Relaxed structures: Fm-3m Ba2MgWO6(100) on Cmme Pb2OClF(010)

1 cell of Ba2MgWO6(100) on 1 of Pb2OClF(010), with [01-1] along [100]; the film is strained by +0.4% and +0.3% in the plane and +0.0% along its normal. The learned potential PET-MAD placed the film on the substrate, for up to three pairs of terminations. DFT then relaxed up to 6 Å on each side of the interface, with the rest of the substrate held and the rest of the film rigid, and the same atoms of each slab alone.

The interface (10 Ba, 6 Cl, 6 F, 5 Mg, 36 O, 12 Pb and 5 W atoms), relaxed in r2SCAN+rVV10:
80
Lattice="5.7265 0 0 0 5.7346 0 0 0 51.84" pbc="T T F"
Cl 0.005 4.505 6.676
Pb 0 1.211 8.101
Pb 2.863 4.424 8.15
O 1.449 0.045 9.435
O 4.272 0.05 9.433
F 1.478 2.909 9.457
F 4.249 2.906 9.46
Pb 5.723 4.495 10.719
Pb 2.86 1.296 10.767
Cl 0 1.28 12.593
Cl 2.863 4.455 12.593
Pb 2.863 1.272 14.407
Pb 0 4.463 14.407
O 1.432 0 15.71
O 4.295 0 15.71
F 1.432 2.867 15.71
F 4.295 2.867 15.71
Pb 0 1.272 17.013
Pb 2.863 4.463 17.013
Cl 2.863 1.28 18.827
Cl 0 4.455 18.827
Pb 2.86 4.42 20.639
Pb 5.723 1.219 20.697
F 1.483 2.837 21.979
F 4.236 2.837 21.979
O 1.451 5.66 21.966
O 4.268 5.661 21.966
Pb 2.86 1.284 23.276
Pb 5.723 4.491 23.307
Cl 5.722 1.437 24.341
O 1.338 2.674 26.841
O 4.37 2.674 26.84
O 1.336 5.715 26.788
O 4.373 5.715 26.787
W 5.718 1.328 26.928
Mg 2.854 4.191 26.899
Ba 2.854 1.325 28.772
O 5.717 1.302 28.78
Ba 5.717 4.192 28.77
O 2.854 4.205 28.918
O 1.494 2.823 30.843
O 4.221 2.83 30.842
Mg 5.717 1.323 30.879
W 2.854 4.193 30.851
O 1.486 5.553 30.853
O 4.215 5.56 30.853
O 2.856 4.19 32.777
Ba 2.854 1.324 32.863
O 5.716 1.324 32.948
Ba 5.716 4.19 32.862
O 1.397 0.003 34.88
W 5.717 1.323 34.881
O 4.309 2.642 34.881
O 1.307 2.732 34.882
Mg 2.853 4.191 34.881
O 4.4 5.65 34.883
O 5.719 1.323 36.815
Ba 2.853 1.323 36.9
Ba 5.718 4.191 36.9
O 2.853 4.191 36.986
Mg 5.717 1.323 38.919
O 1.536 2.782 38.92
O 4.26 2.87 38.917
W 2.854 4.19 38.919
O 1.446 5.509 38.918
O 4.17 5.6 38.919
O 2.854 4.191 40.841
Ba 2.855 1.325 40.925
Ba 5.718 4.193 40.927
O 5.716 1.32 41.019
W 5.718 1.324 42.953
O 1.346 2.691 42.957
O 4.351 2.679 42.956
O 1.358 5.7 42.959
O 4.362 5.689 42.961
Mg 2.855 4.193 43.053
Ba 2.855 1.335 44.904
O 5.718 1.324 44.881
Ba 5.721 4.194 44.902
O 2.852 4.172 45.093

The strained slab of Fm-3m Ba2MgWO6(100) alone (10 Ba, 5 Mg, 30 O and 5 W atoms), relaxed in r2SCAN+rVV10:
50
Lattice="5.7265 0 0 0 5.7346 0 0 0 32" pbc="T T F"
O 1.321 2.658 6.866
O 4.384 2.658 6.867
Mg 2.851 4.193 6.882
O 1.321 5.726 6.867
O 4.385 5.726 6.866
W 5.716 1.325 7.047
Ba 2.852 1.326 8.818
Ba 5.715 4.192 8.818
O 5.716 1.325 8.87
O 2.851 4.192 8.953
Mg 5.715 1.325 10.948
O 1.492 2.824 10.893
O 4.219 2.831 10.892
W 2.852 4.193 10.89
O 1.484 5.553 10.893
O 4.212 5.561 10.892
O 2.853 4.192 12.822
Ba 2.852 1.326 12.908
Ba 5.714 4.192 12.908
O 5.714 1.326 12.993
O 1.394 0.005 14.925
W 5.714 1.325 14.927
O 4.307 2.644 14.926
O 1.304 2.735 14.927
Mg 2.851 4.193 14.926
O 4.397 5.652 14.928
Ba 2.851 1.325 16.945
O 5.716 1.325 16.86
Ba 5.715 4.193 16.945
O 2.85 4.193 17.031
Mg 5.714 1.325 18.964
O 1.534 2.784 18.965
O 4.257 2.872 18.962
W 2.851 4.192 18.964
O 1.444 5.511 18.963
O 4.168 5.602 18.964
O 2.851 4.193 20.886
Ba 2.853 1.327 20.971
Ba 5.715 4.195 20.972
O 5.714 1.322 21.064
W 5.715 1.327 22.998
O 1.343 2.693 23.002
O 4.348 2.681 23.001
O 1.355 5.702 23.004
O 4.36 5.691 23.006
Mg 2.853 4.195 23.098
Ba 2.853 1.337 24.949
O 5.715 1.326 24.926
Ba 5.719 4.196 24.947
O 2.849 4.174 25.138

The interface (10 Ba, 6 Cl, 6 F, 5 Mg, 36 O, 12 Pb and 5 W atoms), relaxed in r2SCAN+rVV10:
80
Lattice="5.7265 0 0 0 5.7346 0 0 0 53.76" pbc="T T F"
Cl 0.005 4.505 6.994
Pb 0 1.211 8.419
Pb 2.863 4.424 8.468
O 1.449 0.045 9.752
O 4.272 0.05 9.751
F 1.478 2.909 9.775
F 4.249 2.906 9.778
Pb 5.723 4.495 11.037
Pb 2.86 1.296 11.085
Cl 0 1.28 12.911
Cl 2.863 4.455 12.911
Pb 2.863 1.272 14.725
Pb 0 4.463 14.725
O 1.432 0 16.028
O 4.295 0 16.028
F 1.432 2.867 16.028
F 4.295 2.867 16.028
Pb 0 1.272 17.331
Pb 2.863 4.463 17.331
Cl 2.863 1.28 19.145
Cl 0 4.455 19.145
Pb 0.004 1.19 21.001
Pb 2.868 4.359 20.961
F 1.478 2.794 22.274
F 4.259 2.794 22.274
O 1.444 5.627 22.283
O 4.292 5.626 22.283
Pb 2.867 1.212 23.476
Pb 0.003 4.5 23.727
Cl 0.016 1.339 25.053
O 2.893 4.652 26.63
Ba 2.891 1.802 26.86
W 2.893 4.657 28.495
O 1.542 0.329 28.566
O 4.239 0.333 28.567
O 1.542 3.231 28.56
O 4.246 3.235 28.558
Mg 0.029 1.778 28.761
Ba 0.03 4.643 30.534
O 2.893 4.643 30.47
Ba 2.893 1.781 30.646
O 0.029 1.776 30.723
O 4.439 0.368 32.645
O 1.436 0.456 32.642
W 0.029 1.776 32.644
O 4.349 3.095 32.643
O 1.346 3.185 32.644
Mg 2.893 4.643 32.644
O 0.032 1.776 34.577
Ba 2.892 1.776 34.662
Ba 0.03 4.644 34.662
O 2.892 4.644 34.748
O 1.485 0.228 36.68
O 4.209 0.318 36.681
Mg 0.029 1.776 36.681
O 1.575 3.235 36.682
O 4.299 3.323 36.679
W 2.893 4.643 36.681
O 2.895 4.643 38.614
Ba 2.894 1.777 38.7
Ba 0.029 4.643 38.699
O 0.029 1.777 38.785
O 4.439 0.368 40.72
O 1.436 0.456 40.716
W 0.029 1.776 40.718
O 4.349 3.095 40.717
O 1.346 3.185 40.719
Mg 2.893 4.643 40.718
O 0.031 1.773 42.632
Ba 2.893 1.779 42.732
Ba 0.029 4.645 42.822
O 2.893 4.643 42.888
Mg 0.031 1.778 44.587
O 1.537 0.33 44.815
O 4.242 0.343 44.812
O 1.546 3.209 44.812
O 4.25 3.217 44.807
W 2.892 4.646 44.877
Ba 2.899 1.782 46.559
O 2.9 4.64 46.7

The strained slab of Fm-3m Ba2MgWO6(100) alone (10 Ba, 5 Mg, 30 O and 5 W atoms), relaxed in r2SCAN+rVV10:
50
Lattice="5.7265 0 0 0 5.7346 0 0 0 33.6" pbc="T T F"
O 2.9 4.561 6.772
Ba 2.9 1.698 6.927
W 2.896 4.564 8.6
O 1.544 0.254 8.658
O 4.246 0.26 8.66
O 1.549 3.131 8.66
O 4.25 3.136 8.66
Mg 0.034 1.696 8.898
O 2.897 4.563 10.586
Ba 0.032 4.563 10.654
O 0.034 1.695 10.843
Ba 2.897 1.697 10.757
O 4.443 0.287 12.764
O 1.44 0.375 12.761
W 0.033 1.695 12.763
O 4.353 3.014 12.762
O 1.35 3.105 12.763
Mg 2.897 4.563 12.763
O 0.035 1.695 14.696
Ba 2.896 1.695 14.781
Ba 0.034 4.563 14.781
O 2.896 4.563 14.867
O 1.489 0.147 16.799
O 4.213 0.237 16.8
Mg 0.033 1.695 16.8
O 1.579 3.155 16.801
O 4.303 3.242 16.798
W 2.897 4.563 16.8
O 2.899 4.562 18.733
Ba 2.897 1.696 18.819
Ba 0.033 4.562 18.818
O 0.033 1.696 18.904
O 4.443 0.287 20.839
O 1.44 0.375 20.835
W 0.033 1.695 20.837
O 4.353 3.014 20.837
O 1.35 3.105 20.838
Mg 2.897 4.563 20.837
O 0.035 1.693 22.751
Ba 2.897 1.698 22.851
Ba 0.033 4.564 22.941
O 2.897 4.562 23.008
Mg 0.035 1.697 24.706
O 1.541 0.249 24.934
O 4.246 0.262 24.931
O 1.55 3.129 24.931
O 4.254 3.136 24.927
W 2.896 4.566 24.996
Ba 2.903 1.701 26.678
O 2.904 4.559 26.819

The interface (10 Ba, 6 Cl, 6 F, 5 Mg, 36 O, 12 Pb and 5 W atoms), relaxed in r2SCAN+rVV10:
80
Lattice="5.7265 0 0 0 5.7346 0 0 0 53.76" pbc="T T F"
Cl 0.005 4.505 7.356
Pb 0 1.211 8.78
Pb 2.863 4.424 8.83
O 1.449 0.045 10.114
O 4.272 0.05 10.112
F 1.478 2.909 10.137
F 4.249 2.906 10.14
Pb 2.86 1.296 11.446
Pb 5.723 4.495 11.399
Cl 0 1.28 13.273
Cl 2.863 4.455 13.273
Pb 2.863 1.272 15.087
Pb 0 4.463 15.087
O 1.432 0 16.39
O 4.295 0 16.39
F 1.432 2.867 16.39
F 4.295 2.867 16.39
Pb 0 1.272 17.692
Pb 2.863 4.463 17.692
Cl 2.863 1.28 19.506
Cl 0 4.455 19.506
Pb 2.866 4.436 21.317
Pb 0.003 1.255 21.383
O 1.458 5.683 22.65
O 4.274 5.683 22.649
F 1.479 2.852 22.651
F 4.253 2.852 22.651
Pb 2.867 1.291 23.968
Pb 0.003 4.518 23.96
Cl 0.005 1.404 25.211
O 2.943 0.331 28.004
Ba 0.113 0.439 28.223
Ba 2.968 3.328 28.219
O 0.108 3.343 28.252
Mg 2.966 0.426 30.078
O 4.468 1.931 30.146
O 1.472 1.939 30.152
W 0.103 3.304 30.17
O 1.466 4.662 30.196
O 4.458 4.655 30.187
O 0.1 3.283 32.106
Ba 0.102 0.433 32.202
Ba 2.966 3.296 32.203
O 2.966 0.436 32.281
W 2.966 0.431 34.206
O 1.558 1.749 34.206
O 4.282 1.84 34.207
Mg 0.102 3.298 34.206
O 1.648 4.757 34.208
O 4.372 4.845 34.205
O 2.968 0.43 36.14
Ba 0.102 0.43 36.225
Ba 2.966 3.299 36.225
O 0.102 3.299 36.311
Mg 2.965 0.431 38.244
O 4.512 1.89 38.245
O 1.508 1.978 38.242
W 0.102 3.298 38.244
O 4.421 4.617 38.243
O 1.419 4.707 38.244
O 0.104 3.298 40.177
Ba 0.103 0.431 40.263
O 2.965 0.431 40.348
Ba 2.965 3.297 40.262
Mg 0.102 3.297 42.226
W 2.966 0.431 42.282
O 1.593 1.784 42.276
O 4.32 1.804 42.276
O 1.613 4.79 42.276
O 4.338 4.808 42.274
O 2.966 0.43 44.216
O 0.105 3.296 44.299
Ba 0.104 0.43 44.357
Ba 2.968 3.3 44.355
W 0.105 3.297 46.128
Mg 2.967 0.431 46.29
O 1.438 1.965 46.303
O 4.501 1.964 46.304
O 1.436 4.631 46.308
O 4.499 4.63 46.302

The strained slab of Fm-3m Ba2MgWO6(100) alone (10 Ba, 5 Mg, 30 O and 5 W atoms), relaxed in r2SCAN+rVV10:
50
Lattice="5.7265 0 0 0 5.7346 0 0 0 32" pbc="T T F"
O 2.914 0.369 6.872
Ba 2.977 3.375 7.048
Ba 0.153 0.455 7.051
O 0.119 3.329 7.068
Mg 2.976 0.454 8.906
O 4.478 1.948 8.98
O 1.478 1.96 8.994
W 0.11 3.316 8.998
O 1.464 4.682 9.017
O 4.471 4.675 9
O 0.102 3.305 10.933
Ba 0.108 0.448 11.03
Ba 2.972 3.315 11.031
O 2.973 0.451 11.107
W 2.971 0.448 13.033
O 1.564 1.767 13.033
O 4.288 1.857 13.034
Mg 0.108 3.315 13.033
O 1.654 4.774 13.035
O 4.377 4.862 13.031
O 2.973 0.448 14.967
Ba 0.107 0.448 15.052
O 0.107 3.316 15.137
Ba 2.972 3.316 15.052
Mg 2.971 0.448 17.07
O 4.517 1.907 17.072
O 1.514 1.995 17.069
W 0.108 3.315 17.071
O 4.427 4.634 17.07
O 1.425 4.724 17.071
O 0.11 3.315 19.004
Ba 0.109 0.449 19.089
Ba 2.971 3.315 19.089
O 2.971 0.449 19.175
W 2.971 0.448 21.109
O 1.598 1.801 21.103
O 4.326 1.821 21.103
Mg 0.108 3.315 21.053
O 1.619 4.807 21.103
O 4.344 4.826 21.101
O 2.972 0.447 23.043
O 0.111 3.313 23.126
Ba 0.11 0.448 23.183
Ba 2.974 3.317 23.182
W 0.11 3.314 24.955
Mg 2.973 0.449 25.117
O 1.444 1.982 25.13
O 4.506 1.982 25.131
O 1.442 4.648 25.135
O 4.504 4.647 25.129
